Relaxed point defects in Bi3SbTe6 (R-3m)

Each is one defect in a periodic cell, named by the atoms that it adds and removes. Nearby atoms may have rearranged, and its site needn't be the most stable one. Unless it was free, the lattice is the bulk crystal's, which may come from another functional.

One interstitial F atom (Bi18FSb6Te36, charge +1), loosely relaxed in HSE06:
61
Lattice="-4.3684 -2.5221 -10.4422 8.7367 5.0441 -10.4422 0 -15.1324 0" pbc="T T T"
Bi 4.26 -0.004 -18.878
Sb 4.333 -7.553 -18.848
Te 2.072 -13.912 -17.18
Te 4.353 -9.991 -17.158
Te 2.242 -6.298 -17.159
Te 4.253 -2.475 -17.061
Te 4.934 2.219 -14.983
Te 6.481 -8.77 -14.214
Te 4.35 -5.109 -14.164
Te -0.021 -5.004 -14.229
Te 6.681 -1.324 -14.166
Te 2.098 -1.218 -14.188
Te 0.011 -12.643 -14.076
Te 2.214 -8.793 -14.104
F 3.791 -12.104 -13.087
Bi 4.502 0.015 -12.719
Bi 6.592 3.673 -12.696
Sb 4.419 -7.591 -12.556
Bi -2.236 -11.339 -12.462
Bi -0.04 -7.491 -12.509
Bi 2.175 -3.733 -12.493
Sb 0.024 -15.093 -12.424
Bi 6.573 -3.808 -12.421
Bi -2.145 -3.748 -12.43
Bi 1.959 -11.2 -12.157
Te 8.615 -10.135 -10.537
Te -2.218 -6.303 -10.452
Te 4.355 -2.404 -10.536
Te 6.537 1.278 -10.486
Te -2.214 -13.874 -10.439
Te 2.142 -13.859 -10.42
Te 4.366 -10.056 -10.394
Te 2.136 -6.263 -10.373
Te 6.551 -6.303 -10.413
Te -0.009 -2.513 -10.422
Te 8.715 -2.493 -10.431
Te -0.16 -10.007 -10.335
Sb 4.314 -12.596 -8.461
Sb 0.221 -5.166 -8.531
Bi -2.244 -16.361 -8.412
Bi -0.035 -12.613 -8.415
Bi 2.218 -8.88 -8.388
Bi 6.502 -8.817 -8.396
Bi 4.43 -5.037 -8.415
Bi 2.121 -1.239 -8.416
Bi 6.497 -1.216 -8.416
Bi -2.297 -8.775 -8.288
Te 2.146 -3.833 -6.762
Te -0.069 -15.136 -6.682
Te -2.286 -11.361 -6.685
Te 2.242 -11.405 -6.711
Te 0.025 -7.491 -6.731
Te 4.363 -7.529 -6.667
Te 4.311 0.094 -6.737
Te -2.209 -3.783 -6.636
Te -0.007 -10.081 -3.777
Te 2.258 -13.814 -3.703
Te 2.118 -6.267 -3.716
Te 0.117 -2.595 -3.731
Bi 0.04 -12.586 -2.045
Sb 0.06 -5.04 -1.958

One interstitial F atom (Bi18FSb6Te36, atomic moments summing to 0.6 μB), loosely relaxed in HSE06:
61
Lattice="-4.3684 -2.5221 -10.4422 8.7367 5.0441 -10.4422 0 -15.1324 0" pbc="T T T"
Bi 4.306 -0.004 -18.918
Sb 4.322 -7.55 -18.832
Te 4.39 -10.003 -17.166
Te 2.218 -6.3 -17.187
Te 2.12 1.218 -17.19
Te 4.241 -2.458 -17.075
Te 4.904 2.234 -14.961
Te 6.502 -8.774 -14.223
Te 4.362 -5.115 -14.162
Te 0.005 -5.014 -14.246
Te 2.106 -1.201 -14.191
Te 0.025 -12.638 -14.06
Te 2.252 -8.839 -14.071
Te 6.648 -1.275 -14.138
Bi 6.52 3.669 -12.807
F 3.855 -12.313 -12.716
Bi 4.45 0.12 -12.724
Bi -2.233 -11.334 -12.48
Sb 4.366 -7.555 -12.452
Bi -0.006 -7.502 -12.517
Bi 2.192 -3.746 -12.507
Sb 0.007 -15.1 -12.421
Bi -2.156 -3.76 -12.444
Bi 6.557 -3.788 -12.426
Bi 1.981 -11.225 -12.109
Te 8.669 -10.112 -10.511
Te -2.187 -6.306 -10.463
Te 2.197 -6.298 -10.477
Te 4.351 -2.418 -10.516
Te 6.549 1.284 -10.486
Te -2.2 -13.866 -10.447
Te 2.121 -13.883 -10.369
Te 4.38 -10.034 -10.385
Te 6.568 -6.303 -10.43
Te 0.002 -2.518 -10.444
Te 8.72 -2.49 -10.44
Te -0.166 -9.998 -10.337
Bi -2.233 -16.391 -8.484
Sb 0.06 -5.093 -8.472
Bi 4.385 -5.022 -8.465
Bi 6.495 -1.206 -8.454
Bi -0.048 -12.636 -8.402
Sb 4.313 -12.591 -8.449
Bi 2.216 -8.839 -8.414
Bi 6.51 -8.807 -8.39
Bi 2.108 -1.245 -8.388
Bi -2.311 -8.765 -8.286
Te 2.134 -3.853 -6.759
Te -0.074 -15.143 -6.672
Te -2.296 -11.355 -6.68
Te 2.238 -11.376 -6.733
Te 0.005 -7.473 -6.742
Te 4.357 -7.516 -6.69
Te -2.114 -3.807 -6.74
Te 4.333 0.098 -6.737
Te -0.008 -10.075 -3.784
Te 0.102 -2.606 -3.76
Te 2.265 -13.817 -3.702
Te 2.114 -6.268 -3.719
Bi 0.007 -12.599 -2.061
Sb 0.033 -5.04 -1.967

One interstitial F atom (Bi18FSb6Te36, charge -1), relaxed in HSE06:
61
Lattice="-4.3684 -2.5221 -10.4422 8.7367 5.0441 -10.4422 0 -15.1324 0" pbc="T T T"
Sb 4.352 -7.504 -18.851
Bi 4.336 0.109 -18.696
F 4.341 -12.621 -17.961
Te 2.251 -6.302 -17.174
Te 4.366 -9.792 -17.108
Te 4.357 -2.497 -17.122
Te 1.91 1.103 -17.064
Te 6.496 -8.781 -14.178
Te 0.037 -5.052 -14.218
Te 4.357 2.515 -14.211
Te -0.008 -12.677 -14.115
Te 2.235 -8.784 -14.104
Te 4.365 -5.121 -14.111
Te 2.119 -1.235 -14.113
Te 6.618 -1.239 -14.102
Bi -2.179 -3.759 -12.488
Bi 6.581 3.799 -12.502
Sb 0.008 -15.124 -12.415
Bi -2.192 -11.368 -12.437
Bi 2.232 -11.343 -12.443
Sb 4.395 -7.567 -12.424
Bi -0.008 -7.524 -12.437
Bi 2.164 -3.781 -12.435
Bi 6.584 -3.812 -12.437
Bi 4.395 0.037 -12.446
Te 2.238 -6.335 -10.452
Te -2.204 -13.91 -10.42
Te -0.003 -10.089 -10.427
Te 4.421 -10.101 -10.411
Te 6.586 -6.352 -10.414
Te -2.211 -6.253 -10.415
Te -0.046 -2.517 -10.418
Te 4.367 -2.524 -10.429
Te 2.144 1.239 -10.445
Te 6.566 1.309 -10.413
Bi -0.061 -12.647 -8.42
Bi 2.214 -8.856 -8.429
Bi -2.204 -8.781 -8.43
Sb 0.043 -5.09 -8.415
Bi 4.397 -5.083 -8.43
Bi 2.121 -1.295 -8.421
Bi 6.543 -1.218 -8.428
Sb 4.288 2.475 -8.379
Bi -2.32 -1.338 -8.28
Bi 6.631 -8.905 -8.25
Te 2.191 -11.396 -6.717
Te -2.246 -11.332 -6.727
Te 4.382 -7.585 -6.681
Te 0.034 -7.511 -6.733
Te -1.932 -3.932 -6.669
Te 2.163 -3.845 -6.732
Te -0.049 -0.028 -6.681
Te 4.33 0.028 -6.718
Te 0.011 -10.05 -3.779
Te 2.117 -6.269 -3.672
Te 0.012 -2.594 -3.737
Te 2.27 1.309 -3.726
Bi 0.025 -12.615 -2.049
Sb 0.016 -5.022 -1.983
Te 0.011 0.008 -0.164
Te 0 -7.504 -0.009
